Relaxed point defects in Mg4TiN4 (Cmcm)

Each is one defect in a periodic cell, named by the atoms that it adds and removes. Nearby atoms may have rearranged, and its site needn't be the most stable one. Unless it was free, the lattice is the bulk crystal's, which may come from another functional.

Ti in place of one N atom (Mg32N31Ti9, charge +1), loosely relaxed in r2SCAN:
72
Lattice="0 7.8864 -6.5734 0 7.8864 6.5734 8.4398 0 -6.5734" pbc="T T T"
Mg 7.023 7.864 -9.853
N 8.301 9.454 -9.693
Ti 8.414 5.415 -8.49
Mg 5.383 6.184 -8.169
N 5.875 8.177 -8.187
Ti 4.22 9.173 -8.196
N 6.736 12.177 -8.196
N 6.802 4.263 -8.149
Mg 7.075 10.068 -8.127
Mg 5.487 3.98 -6.552
Ti 8.347 3.998 -6.641
N 4.14 5.537 -6.596
Mg 7.085 7.825 -6.585
Mg 5.553 11.849 -6.554
Mg 1.435 7.986 -6.52
N 8.394 9.474 -6.539
N 4.298 10.196 -6.504
Mg 7.224 13.635 -5.074
Mg 5.592 1.767 -4.952
N 6.841 3.728 -5.023
Mg 1.368 5.711 -5.004
Ti 4.249 6.555 -4.904
N 2.586 7.501 -4.913
N 5.944 7.533 -4.909
Mg 5.705 9.668 -4.924
N 6.808 11.592 -4.95
Mg 7.2 5.753 -4.826
Mg 3.184 9.452 -4.796
N 0.029 6.383 -3.534
N 4.295 2.342 -3.281
Mg 5.614 3.96 -3.309
Mg 1.354 7.948 -3.33
N 8.369 9.491 -3.299
Mg 2.958 11.705 -3.263
Mg 5.642 11.942 -3.313
N 4.187 13.439 -3.27
Mg 2.885 3.936 -3.212
N 4.205 5.539 -3.217
Mg 7.082 7.848 -3.246
N 4.481 10.21 -3.215
Mg 6.978 10.049 -1.827
N 2.498 0.364 -1.664
Mg 1.233 2.12 -1.732
N 1.684 12.09 -1.693
Ti 0.003 13.111 -1.654
Mg 2.831 14.01 -1.664
Mg 5.491 6.122 -1.595
Mg 2.931 6.167 -1.584
N 2.509 8.237 -1.642
N 5.94 8.158 -1.597
Ti 4.25 9.138 -1.591
Mg 1.225 10.051 -1.628
N 1.551 4.171 -1.492
N 0.106 14.231 -0.06
N 0.048 1.779 0.041
N 4.179 5.534 0.016
N 0.001 6.19 -0.014
Mg 1.338 7.895 0.016
Mg 7.177 7.948 -0.011
N 4.26 10.211 0.036
Mg 2.849 11.782 -0.023
Mg 2.882 3.861 0.126
Ti 4.223 6.621 1.645
N 2.528 7.604 1.646
N 5.931 7.567 1.593
Ti 0.032 10.576 1.643
Mg 1.355 5.756 1.736
Mg 3.017 9.642 1.674
N 1.742 11.5 1.679
Ti 0.188 2.591 1.898
N 0.041 6.306 3.304
Mg 1.333 7.923 3.262

Ti in place of one N atom (Mg32N31Ti9, charge +3), loosely relaxed in r2SCAN:
72
Lattice="0 7.8864 -6.5734 0 7.8864 6.5734 8.4398 0 -6.5734" pbc="T T T"
Mg 7.086 7.918 -9.869
Ti 8.435 5.232 -8.366
N 6.818 12.051 -8.353
Ti 4.226 9.14 -8.254
N 6.807 4.174 -8.171
Mg 5.469 6.151 -8.238
N 5.922 8.171 -8.206
Ti 8.437 13.122 -8.18
Mg 7.119 9.978 -8.038
Mg 5.491 3.941 -6.602
N 4.168 5.56 -6.642
Mg 7.094 7.782 -6.58
Mg 1.405 7.86 -6.62
N 4.244 10.212 -6.608
Mg 5.601 11.84 -6.628
Ti 8.435 3.69 -6.262
Mg 5.515 1.728 -4.981
N 6.817 3.709 -4.985
Mg 1.286 5.709 -4.952
Ti 4.194 6.61 -4.97
Mg 2.923 9.616 -4.985
Mg 5.503 9.613 -4.984
N 6.76 11.511 -4.977
Mg 7.153 13.596 -4.953
Mg 7.071 5.777 -4.877
N 5.912 7.534 -4.948
N 2.507 7.585 -4.95
Ti 0.002 11.207 -3.737
N 0 6.311 -3.369
N 4.205 2.307 -3.345
Mg 2.854 3.942 -3.329
Mg 5.501 3.903 -3.326
N 4.193 5.539 -3.314
Mg 1.357 7.916 -3.298
Mg 7.101 7.865 -3.328
N 4.233 10.191 -3.345
Mg 2.939 11.79 -3.325
Mg 5.586 11.824 -3.331
N 4.248 13.423 -3.314
N 0.002 9.498 -3.062
Mg 1.356 2.14 -1.863
Mg 7.087 10.022 -1.864
N 1.622 12.056 -1.777
N 2.51 0.308 -1.698
Mg 2.97 6.146 -1.667
Mg 5.499 6.141 -1.736
N 5.934 8.197 -1.697
Ti 4.207 9.141 -1.681
Mg 2.942 14.027 -1.736
N 1.632 4.18 -1.598
N 2.518 8.166 -1.635
Mg 1.326 9.978 -1.463
N 4.272 5.561 -0.068
Mg 2.839 11.841 -0.054
Mg 2.952 3.942 -0.033
Mg 1.35 7.78 -0.005
Mg 7.038 7.858 -0.048
N 4.198 10.211 -0.035
N 0.002 14.21 -0.002
N 0.003 6.038 0.05
N 0.002 9.368 0.055
N 1.627 3.708 1.585
Ti 4.253 6.607 1.605
N 2.532 7.533 1.628
N 5.939 7.585 1.623
Mg 2.935 9.614 1.59
Ti 0.005 10.528 1.617
N 1.683 11.515 1.6
Mg 1.37 5.778 1.699
Mg 1.34 7.864 3.246
N 0.002 9.442 3.239
N 0 6.194 3.259

Ti in place of one N atom (Mg32N31Ti9, charge +5), loosely relaxed in r2SCAN:
72
Lattice="0 7.8864 -6.5734 0 7.8864 6.5734 8.4398 0 -6.5734" pbc="T T T"
Ti 8.43 11.207 -10.031
Mg 7.064 7.913 -9.867
Ti 8.432 5.251 -8.42
N 6.946 11.942 -8.45
Mg 5.481 6.104 -8.269
Ti 4.229 9.123 -8.268
N 6.813 4.203 -8.177
N 5.92 8.13 -8.193
Ti 8.439 13.176 -8.149
Mg 7.107 9.892 -7.932
N 4.157 5.545 -6.677
Mg 5.627 11.849 -6.67
Mg 5.48 3.928 -6.607
Mg 7.085 7.686 -6.56
Mg 1.435 7.817 -6.611
N 4.263 10.208 -6.63
Mg 5.447 1.648 -5.007
N 6.969 3.629 -4.961
Ti 4.201 6.576 -4.989
Mg 2.987 9.54 -5.007
Mg 5.541 9.6 -5.021
N 6.768 11.504 -5.013
Mg 1.293 5.692 -4.937
N 2.513 7.546 -4.941
N 5.912 7.498 -4.922
Mg 7.151 13.581 -4.944
Mg 7.079 5.759 -4.776
N 4.2 2.267 -3.373
Mg 2.847 3.897 -3.355
N 0.004 6.331 -3.373
N 4.24 10.155 -3.372
Mg 5.587 11.789 -3.367
Mg 5.485 3.841 -3.304
N 4.212 5.486 -3.336
Mg 1.382 7.914 -3.292
Mg 7.109 7.915 -3.322
Mg 2.947 11.723 -3.307
N 4.218 13.371 -3.344
N 0.004 9.49 -3.007
N 1.513 11.965 -1.86
Mg 1.348 2.154 -1.816
Mg 5.433 6.229 -1.789
Mg 7.09 10.051 -1.83
Mg 2.989 14.09 -1.792
N 2.497 0.329 -1.684
Mg 2.946 6.099 -1.693
N 5.949 8.231 -1.684
Ti 4.204 9.13 -1.692
N 1.614 4.195 -1.591
N 2.523 8.128 -1.618
Mg 1.34 9.903 -1.358
N 4.282 5.543 -0.107
N 4.179 10.212 -0.054
Mg 2.818 11.851 -0.088
Mg 2.965 3.925 -0.032
Mg 1.356 7.689 0.014
Mg 7.022 7.829 -0.042
N 0.004 14.215 0.023
N 0.002 5.942 0.077
N 0.003 9.278 0.115
Ti 0.009 3.774 0.34
N 1.48 3.628 1.613
Ti 4.248 6.575 1.584
N 2.534 7.499 1.647
N 5.937 7.546 1.626
Mg 2.895 9.603 1.553
Ti 0.004 10.515 1.628
N 1.675 11.505 1.567
Mg 1.371 5.757 1.799
Mg 1.338 7.915 3.248
N 0.004 6.248 3.315
N 0.003 9.486 3.28

Ti in place of one N atom (Mg32N31Ti9, charge +7), loosely relaxed in r2SCAN:
72
Lattice="0 7.8864 -6.5734 0 7.8864 6.5734 8.4398 0 -6.5734" pbc="T T T"
Mg 7.057 7.938 -9.866
Ti 8.436 5.261 -8.514
N 6.924 11.976 -8.444
Mg 5.435 6.157 -8.255
N 6.847 4.206 -8.156
N 5.932 8.151 -8.185
Ti 4.239 9.139 -8.24
Ti 8.435 13.168 -8.154
Mg 7.115 9.921 -7.944
N 4.139 5.569 -6.682
Mg 5.632 11.861 -6.664
Mg 5.46 3.944 -6.608
Mg 1.52 7.729 -6.622
N 4.276 10.221 -6.611
Mg 7.076 7.727 -6.54
Mg 5.39 1.642 -4.989
N 6.981 3.65 -5.01
Mg 1.293 5.706 -4.952
Ti 4.211 6.6 -4.993
Mg 3.058 9.523 -4.984
Mg 5.579 9.63 -5.015
N 6.777 11.528 -4.991
Mg 7.15 13.594 -4.955
N 5.913 7.528 -4.913
N 2.517 7.56 -4.923
Mg 7.019 5.774 -4.707
Ti 0 11.204 -3.535
Mg 2.897 3.986 -3.401
N 0.001 6.347 -3.404
Mg 5.545 11.877 -3.406
N 4.182 13.402 -3.35
N 4.151 2.292 -3.339
Mg 5.49 3.827 -3.296
N 4.256 5.513 -3.347
Mg 1.382 7.939 -3.295
Mg 7.122 7.905 -3.314
N 4.294 10.181 -3.339
Mg 2.948 11.713 -3.296
N 0 9.502 -3.031
Mg 1.511 2.209 -2.055
Mg 6.925 10.1 -2.061
N 1.517 11.982 -1.867
Mg 5.486 6.188 -1.809
Mg 2.948 14.068 -1.811
N 2.479 0.362 -1.683
Mg 3.002 6.156 -1.682
N 5.961 8.252 -1.683
Ti 4.194 9.139 -1.665
N 1.584 4.198 -1.574
N 2.507 8.149 -1.618
Mg 1.326 9.923 -1.373
N 4.298 5.568 -0.106
Mg 6.929 7.733 -0.052
Mg 2.809 11.861 -0.089
Mg 2.98 3.941 -0.031
Mg 1.367 7.728 0.034
N 4.167 10.222 -0.04
N 0.004 14.245 0.02
N 0.002 5.95 0.127
N 0.001 9.307 0.122
Ti 0.009 4.047 0.294
N 1.46 3.653 1.57
Ti 4.236 6.604 1.58
N 5.929 7.565 1.647
Mg 2.868 9.629 1.561
Ti 0.006 10.544 1.625
N 1.668 11.528 1.587
N 2.528 7.529 1.661
Mg 1.425 5.776 1.867
N 0 6.251 3.322
Mg 1.318 7.904 3.258
N 0 9.498 3.301

Ti in place of one N atom (Mg32N31Ti9, charge -1), loosely relaxed in r2SCAN:
72
Lattice="0 7.8864 -6.5734 0 7.8864 6.5734 8.4398 0 -6.5734" pbc="T T T"
N 8.428 6.334 -10.071
Mg 7.069 7.91 -9.9
Mg 5.515 6.155 -8.161
N 2.527 8.217 -8.186
N 5.929 8.205 -8.202
Ti 4.239 9.168 -8.207
N 6.782 12.126 -8.242
N 6.806 4.236 -8.132
Mg 7.19 10.057 -8.143
N 8.391 1.732 -6.684
Mg 5.526 3.919 -6.551
N 4.227 5.547 -6.572
N 8.432 6.207 -6.553
Mg 7.119 7.863 -6.569
Mg 1.315 7.964 -6.562
N 4.293 10.219 -6.559
Mg 5.613 11.83 -6.603
N 8.423 14.214 -6.613
N 6.788 3.751 -4.989
Mg 1.273 5.728 -5.014
N 2.529 7.504 -4.951
Mg 7.125 13.604 -5.012
Mg 5.43 1.619 -4.927
Ti 4.242 6.589 -4.92
N 5.936 7.592 -4.919
Mg 3.009 9.52 -4.945
Mg 5.558 9.675 -4.934
N 6.754 11.53 -4.923
N 5.865 15.314 -4.944
Mg 7.155 5.759 -4.82
Ti 8.193 2.382 -4.722
Mg 2.876 11.826 -3.365
N 4.183 2.332 -3.297
Mg 5.594 3.891 -3.312
Mg 2.883 3.993 -3.259
N 4.269 5.547 -3.264
Mg 1.376 7.882 -3.281
Mg 7.109 7.932 -3.284
N 4.266 10.22 -3.297
Mg 5.593 11.861 -3.253
N 8.432 6.352 -3.245
N 4.257 13.44 -3.194
N 0.049 9.436 -3.029
Ti 0.009 5.325 -1.859
Mg 1.357 2.188 -1.686
Mg 5.584 6.134 -1.658
Mg 7.155 10.056 -1.725
N 1.73 12.162 -1.667
Ti 0.015 13.121 -1.657
Mg 3.021 6.137 -1.583
N 2.565 8.175 -1.633
N 5.939 8.214 -1.649
Ti 4.238 9.156 -1.639
Mg 1.345 10.074 -1.589
Mg 2.949 14.028 -1.631
N 1.723 4.281 -1.519
N 4.333 5.56 -0.057
Mg 1.362 7.845 -0.006
Mg 7.066 7.963 0.038
N 4.184 10.208 0.023
Mg 2.881 11.847 -0.004
Ti 0.106 3.974 0.077
Mg 2.972 3.984 0.135
N 0.039 9.481 0.058
Mg 2.881 9.674 1.644
Ti 4.181 6.547 1.66
N 2.517 7.611 1.665
Ti 0.023 10.587 1.656
N 1.714 11.562 1.653
Mg 1.305 5.802 1.766
Mg 1.364 7.924 3.318
N 0.037 9.527 3.286

Ti in place of one N atom (Mg32N31Ti9, charge -3), loosely relaxed in r2SCAN:
72
Lattice="0 7.8864 -6.5734 0 7.8864 6.5734 8.4398 0 -6.5734" pbc="T T T"
Ti 8.43 10.64 -10.586
N 8.438 6.245 -9.936
Mg 7.101 7.904 -9.878
N 6.635 4.334 -8.376
Mg 5.475 6.109 -8.313
N 2.579 8.133 -8.294
Ti 4.239 9.122 -8.285
N 5.897 8.141 -8.206
N 6.739 12.132 -8.172
Mg 7.123 10.057 -7.951
Mg 5.623 3.91 -6.655
N 4.261 5.521 -6.634
N 8.435 6.204 -6.599
Mg 7.105 7.806 -6.607
Mg 1.373 7.98 -6.589
N 4.214 10.198 -6.633
Mg 5.496 11.829 -6.57
N 8.436 14.197 -6.594
Mg 5.701 1.767 -5.068
Mg 2.727 9.662 -5.067
N 6.755 3.75 -4.967
Mg 1.283 5.698 -4.955
Ti 4.272 6.552 -4.966
N 5.953 7.571 -4.962
Mg 5.391 9.569 -4.986
N 6.703 11.486 -4.969
Mg 7.146 13.586 -4.956
Mg 7.139 5.731 -4.944
N 2.576 7.445 -4.939
N 4.297 2.29 -3.384
Mg 2.985 3.934 -3.384
N 4.134 10.179 -3.382
Mg 5.461 11.812 -3.382
Mg 5.635 3.906 -3.301
N 4.328 5.516 -3.31
N 8.431 6.26 -3.3
Mg 1.339 7.9 -3.31
Mg 7.094 7.884 -3.31
Mg 2.805 11.803 -3.304
N 4.128 13.403 -3.306
N 0.005 9.303 -2.695
Mg 1.319 2.256 -1.773
N 1.813 4.352 -1.807
Mg 7.135 10.132 -1.768
Ti 0 5.125 -1.696
Mg 2.988 6.115 -1.748
N 5.866 8.14 -1.723
Ti 4.199 9.113 -1.713
Mg 5.534 6.104 -1.639
N 2.545 8.134 -1.641
N 1.711 12.141 -1.595
Ti 0 13.099 -1.631
Mg 2.93 13.989 -1.636
Mg 1.335 10.052 -1.383
Mg 2.816 3.931 -0.076
N 4.192 5.528 -0.066
N 4.21 10.19 -0.058
Mg 1.341 7.793 -0.039
Mg 7.073 7.988 -0.011
Mg 2.943 11.831 0.009
N 0.01 9.413 0.145
Ti 0.002 2.747 0.558
N 1.671 3.764 1.61
Mg 1.275 5.733 1.635
Ti 4.18 6.553 1.611
N 5.866 7.448 1.638
N 2.486 7.555 1.614
Mg 3.031 9.566 1.59
N 1.737 11.494 1.611
Ti 0.005 10.552 1.669
Mg 1.346 7.873 3.273
N 0.006 9.472 3.255

Ti in place of one N atom (Mg32N31Ti9, charge +2, atomic moments summing to 2.2 μB), loosely relaxed in r2SCAN:
72
Lattice="0 7.8864 -6.5734 0 7.8864 6.5734 8.4398 0 -6.5734" pbc="T T T"
Mg 7.088 7.943 -9.872
Ti 8.436 5.27 -8.345
N 2.529 8.165 -8.291
Ti 4.227 9.137 -8.252
N 6.81 12.072 -8.313
N 6.824 4.185 -8.19
Mg 5.494 6.151 -8.225
N 5.929 8.182 -8.21
Ti 8.436 13.138 -8.159
Mg 7.121 10.006 -8.04
Mg 5.52 3.901 -6.617
N 4.2 5.538 -6.623
Mg 7.099 7.822 -6.579
Mg 1.38 7.95 -6.62
N 4.246 10.202 -6.601
Mg 5.587 11.83 -6.6
Mg 5.571 1.768 -4.988
Mg 1.288 5.737 -4.964
Mg 7.09 5.733 -4.974
Ti 4.197 6.605 -4.957
N 5.912 7.523 -4.96
N 2.513 7.588 -4.954
Mg 5.472 9.595 -4.961
Mg 2.865 9.656 -4.989
N 6.761 11.524 -4.963
Mg 7.148 13.624 -4.964
N 6.787 3.664 -4.933
Ti 0.002 11.264 -3.747
N 0 6.333 -3.365
N 4.201 2.316 -3.331
Mg 5.497 3.922 -3.307
Mg 2.85 3.954 -3.325
N 4.186 5.548 -3.29
Mg 7.098 7.807 -3.338
Mg 1.354 7.94 -3.301
N 4.237 10.202 -3.33
Mg 2.943 11.81 -3.306
Mg 5.593 11.836 -3.325
N 4.257 13.432 -3.29
N 0.002 9.542 -3.044
Mg 1.357 2.114 -1.891
Mg 7.089 9.998 -1.89
Mg 2.948 6.149 -1.654
Mg 5.485 6.141 -1.689
N 5.914 8.171 -1.719
Ti 4.206 9.137 -1.679
N 1.629 12.076 -1.738
Mg 2.958 14.026 -1.687
N 1.618 4.19 -1.617
N 2.511 8.177 -1.639
Mg 1.326 10.005 -1.468
Mg 2.92 3.905 -0.042
N 4.244 5.538 -0.049
N -0.001 6.145 0.001
Mg 1.343 7.819 -0.006
Mg 7.062 7.951 -0.047
N 0.003 9.41 0.047
N 4.192 10.201 -0.028
Mg 2.854 11.832 -0.026
N 0 14.239 -0.006
Ti 0 3.348 0.21
N 1.655 3.666 1.64
Mg 1.347 5.734 1.6
Ti 4.249 6.601 1.617
N 2.53 7.521 1.614
N 5.93 7.59 1.619
Mg 2.963 9.595 1.613
Ti 0.006 10.538 1.619
N 1.682 11.529 1.612
N -0.001 6.128 3.22
Mg 1.344 7.804 3.237
N 0.002 9.396 3.204

Ti in place of one N atom (Mg32N31Ti9, charge +4, atomic moments summing to 0.9 μB), loosely relaxed in r2SCAN:
72
Lattice="0 7.8864 -6.5734 0 7.8864 6.5734 8.4398 0 -6.5734" pbc="T T T"
Mg 7.075 7.935 -9.869
Ti 8.437 5.255 -8.405
N 6.867 12.027 -8.384
Mg 5.465 6.149 -8.255
Ti 4.225 9.143 -8.259
N 6.824 4.192 -8.175
N 5.921 8.167 -8.203
Ti 8.435 13.16 -8.158
Mg 7.115 9.956 -7.99
N 4.166 5.56 -6.66
Mg 5.488 3.94 -6.613
Mg 7.091 7.75 -6.577
Mg 1.421 7.854 -6.619
N 4.25 10.22 -6.617
Mg 5.609 11.851 -6.641
Ti 8.438 3.726 -6.248
Mg 5.472 1.697 -4.995
N 6.882 3.672 -4.985
Mg 1.29 5.715 -4.95
Ti 4.199 6.605 -4.982
Mg 2.962 9.587 -4.994
Mg 5.525 9.615 -5
N 6.763 11.516 -4.99
Mg 7.148 13.601 -4.952
N 5.914 7.526 -4.943
N 2.508 7.577 -4.946
Mg 7.071 5.774 -4.843
Ti 0.002 11.235 -3.603
N 4.198 2.297 -3.358
N 0 6.337 -3.375
N 4.24 10.184 -3.356
Mg 2.856 3.937 -3.345
Mg 5.5 3.877 -3.317
N 4.212 5.524 -3.328
Mg 1.367 7.933 -3.296
Mg 7.104 7.888 -3.329
Mg 2.94 11.765 -3.317
Mg 5.587 11.821 -3.345
N 4.23 13.408 -3.329
N 0.003 9.515 -3.037
Mg 1.354 2.157 -1.859
Mg 7.091 10.04 -1.86
Mg 5.49 6.169 -1.758
N 1.573 12.033 -1.81
Mg 2.95 14.052 -1.759
N 2.504 0.322 -1.696
Mg 2.976 6.145 -1.683
N 5.941 8.215 -1.696
Ti 4.208 9.142 -1.686
N 1.619 4.197 -1.604
N 2.52 8.161 -1.63
Mg 1.333 9.956 -1.417
N 4.274 5.559 -0.084
Mg 2.83 11.854 -0.068
Mg 2.951 3.941 -0.038
Mg 1.352 7.747 -0.004
Mg 7.024 7.856 -0.047
N 4.187 10.22 -0.045
N 0.002 14.231 0.013
N 0.001 5.994 0.052
N 0.004 9.337 0.081
N 1.56 3.672 1.589
Ti 4.248 6.603 1.594
N 2.528 7.523 1.632
N 5.937 7.577 1.625
Mg 2.909 9.616 1.574
Ti 0.006 10.534 1.62
N 1.679 11.521 1.586
Mg 1.368 5.773 1.731
Mg 1.337 7.885 3.246
N 0.003 9.464 3.249
N 0 6.215 3.276

Ti in place of one N atom (Mg32N31Ti9, charge +6, atomic moments summing to 0.5 μB), loosely relaxed in r2SCAN:
72
Lattice="0 7.8864 -6.5734 0 7.8864 6.5734 8.4398 0 -6.5734" pbc="T T T"
Mg 7.061 7.936 -9.865
Ti 8.434 5.267 -8.465
N 6.924 11.98 -8.441
Mg 5.455 6.144 -8.263
Ti 4.234 9.143 -8.255
N 6.826 4.216 -8.173
N 5.925 8.154 -8.19
Ti 8.436 13.182 -8.155
Mg 7.11 9.923 -7.94
N 4.149 5.567 -6.682
Mg 5.626 11.866 -6.663
Mg 5.468 3.946 -6.611
Mg 7.084 7.713 -6.556
Mg 1.481 7.779 -6.619
N 4.267 10.225 -6.619
Mg 5.41 1.655 -4.994
N 6.98 3.648 -4.987
Ti 4.207 6.599 -4.995
Mg 3.036 9.538 -4.992
Mg 5.568 9.627 -5.018
N 6.774 11.526 -5.003
Mg 1.294 5.712 -4.947
N 5.913 7.524 -4.925
N 2.513 7.566 -4.932
Mg 7.149 13.599 -4.949
Mg 7.052 5.779 -4.755
Ti 0 11.216 -3.498
N 4.176 2.292 -3.356
Mg 2.872 3.954 -3.381
N 0.002 6.351 -3.389
N 4.267 10.179 -3.355
Mg 5.568 11.843 -3.386
Mg 5.487 3.848 -3.304
N 4.234 5.513 -3.345
Mg 1.38 7.936 -3.293
Mg 7.113 7.915 -3.324
Mg 2.951 11.733 -3.304
N 4.202 13.4 -3.349
N 0.001 9.508 -3.018
Mg 1.419 2.197 -1.937
Mg 7.018 10.086 -1.942
N 1.519 11.988 -1.864
Mg 5.468 6.211 -1.8
Mg 2.965 14.089 -1.801
N 2.484 0.358 -1.687
Mg 2.98 6.141 -1.69
N 5.957 8.25 -1.687
Ti 4.198 9.144 -1.68
N 1.608 4.214 -1.596
N 2.514 8.151 -1.619
Mg 1.333 9.926 -1.368
N 4.289 5.566 -0.108
Mg 2.815 11.866 -0.088
Mg 2.972 3.944 -0.037
Mg 1.357 7.714 0.018
Mg 6.967 7.782 -0.049
N 4.176 10.226 -0.046
N 0.004 14.243 0.019
N 0.001 5.935 0.088
N 0.001 9.302 0.114
Ti 0.004 3.889 0.299
N 1.463 3.649 1.589
Ti 4.24 6.6 1.579
N 2.53 7.524 1.648
N 5.933 7.569 1.637
Mg 2.876 9.627 1.557
Ti 0.006 10.538 1.622
N 1.67 11.528 1.573
Mg 1.392 5.779 1.818
Mg 1.328 7.915 3.248
N 0.001 6.255 3.311
N 0 9.497 3.284

Ti in place of one Mg atom (Mg31N32Ti9, charge +2), loosely relaxed in r2SCAN:
72
Lattice="0 7.8864 -6.5734 0 7.8864 6.5734 8.4398 0 -6.5734" pbc="T T T"
Mg 7.093 7.907 -9.846
N 6.747 4.237 -8.207
Ti 8.436 5.214 -8.213
Mg 5.527 6.132 -8.211
N 5.92 8.219 -8.203
Ti 4.241 9.156 -8.19
Mg 7.171 10.112 -8.185
N 6.741 12.192 -8.216
N 2.444 8.139 -8.14
Mg 5.556 3.915 -6.579
N 4.219 5.562 -6.58
Ti 1.333 7.888 -6.577
Mg 7.12 7.888 -6.575
N 4.219 10.213 -6.57
Mg 5.556 11.856 -6.57
Mg 7.169 5.661 -4.967
Ti 4.247 6.62 -4.96
N 2.441 7.631 -5.012
Mg 5.465 1.732 -4.906
N 6.741 3.579 -4.933
Mg 1.284 5.647 -4.859
N 5.92 7.56 -4.947
Mg 5.525 9.644 -4.937
Mg 2.953 9.691 -4.911
N 6.748 11.53 -4.94
Mg 7.141 13.593 -4.88
N 4.186 2.311 -3.26
Mg 2.883 3.947 -3.289
Mg 5.56 3.943 -3.288
N 4.191 5.578 -3.317
N 0.002 6.287 -3.296
Mg 1.328 7.903 -3.276
Mg 7.095 7.869 -3.304
N 0.004 9.524 -3.254
N 4.232 10.21 -3.305
Mg 2.89 11.831 -3.289
Mg 5.571 11.829 -3.288
N 4.235 13.448 -3.272
Mg 1.286 2.242 -1.721
N 1.702 4.267 -1.652
Mg 5.469 6.156 -1.669
N 2.524 8.198 -1.662
N 5.938 8.209 -1.655
Mg 7.146 10.065 -1.696
N 1.7 12.155 -1.653
Ti 0.012 13.106 -1.697
Mg 2.955 13.969 -1.666
Mg 2.91 6.138 -1.638
Ti 4.216 9.158 -1.645
Mg 1.303 10.082 -1.628
N 0.113 1.522 -0.005
Mg 2.869 3.949 -0.012
N 4.204 5.568 -0.02
N 0.012 6.27 0.004
Mg 1.36 7.886 -0.002
Mg 7.04 7.89 -0.001
N 0.013 9.505 -0.009
N 4.202 10.205 0.017
Mg 2.868 11.826 0.008
N 0.112 14.255 0
N 1.7 3.622 1.648
Mg 1.301 5.693 1.623
Ti 4.223 6.613 1.642
Mg 2.905 9.636 1.634
Ti 0.005 10.559 1.636
N 1.702 11.512 1.649
Ti 0.019 2.671 1.696
N 2.525 7.572 1.658
N 5.937 7.569 1.651
N 0.002 6.249 3.249
Mg 1.329 7.867 3.273
N 0.006 9.487 3.292

Ti in place of one Mg atom (Mg31N32Ti9, charge +1, atomic moments summing to 0.8 μB), loosely relaxed in r2SCAN:
72
Lattice="0 7.8864 -6.5734 0 7.8864 6.5734 8.4398 0 -6.5734" pbc="T T T"
N 8.434 6.285 -9.855
Mg 7.096 7.913 -9.844
N 6.746 4.237 -8.219
Ti 8.436 5.213 -8.21
Mg 5.525 6.135 -8.213
N 2.485 8.194 -8.161
N 5.927 8.212 -8.205
Ti 4.244 9.179 -8.194
Mg 7.18 10.113 -8.192
N 6.753 12.188 -8.208
Mg 5.568 3.909 -6.584
N 4.246 5.545 -6.59
Ti 1.347 7.885 -6.58
Mg 7.115 7.891 -6.575
N 4.239 10.229 -6.563
Mg 5.571 11.86 -6.564
Mg 7.164 5.663 -4.957
Ti 4.251 6.596 -4.953
N 2.48 7.564 -4.994
Mg 5.472 1.743 -4.908
N 6.751 3.577 -4.939
Mg 1.262 5.648 -4.873
N 5.928 7.567 -4.945
Mg 5.514 9.64 -4.935
Mg 2.939 9.658 -4.937
N 6.744 11.527 -4.926
Mg 7.124 13.6 -4.868
N 4.204 2.328 -3.273
Mg 5.582 3.941 -3.286
Mg 2.894 3.95 -3.29
N 4.217 5.561 -3.3
Mg 1.332 7.894 -3.293
Mg 7.098 7.869 -3.306
N 0.01 9.517 -3.267
N 4.211 10.209 -3.309
Mg 2.874 11.833 -3.291
Mg 5.553 11.826 -3.286
N 4.221 13.449 -3.268
Mg 1.278 2.245 -1.712
N 1.71 4.276 -1.654
Mg 5.488 6.145 -1.667
N 2.516 8.192 -1.662
N 5.92 8.202 -1.664
Ti 4.207 9.154 -1.652
Mg 7.142 10.058 -1.702
Mg 2.924 6.137 -1.646
Mg 1.3 10.081 -1.639
N 1.704 12.152 -1.641
Ti 0.027 13.136 -1.649
Mg 2.95 13.997 -1.642
N 0.038 1.545 -0.067
Mg 2.882 3.95 -0.014
N 4.212 5.575 -0.016
N 0.007 6.269 0.01
Mg 1.352 7.884 -0.003
Mg 7.029 7.89 0
N 0.016 9.506 -0.014
N 4.203 10.2 0.014
Mg 2.879 11.831 0.009
N 0.028 14.227 0.062
Ti 0.031 2.643 1.645
N 1.704 3.625 1.633
Mg 1.287 5.693 1.633
Ti 4.216 6.621 1.65
Mg 2.908 9.637 1.643
Ti 0.004 10.561 1.634
N 2.515 7.575 1.658
N 5.918 7.583 1.663
N 1.708 11.509 1.651
N 0.001 6.257 3.259
Mg 1.333 7.871 3.29
N 0.006 9.489 3.28
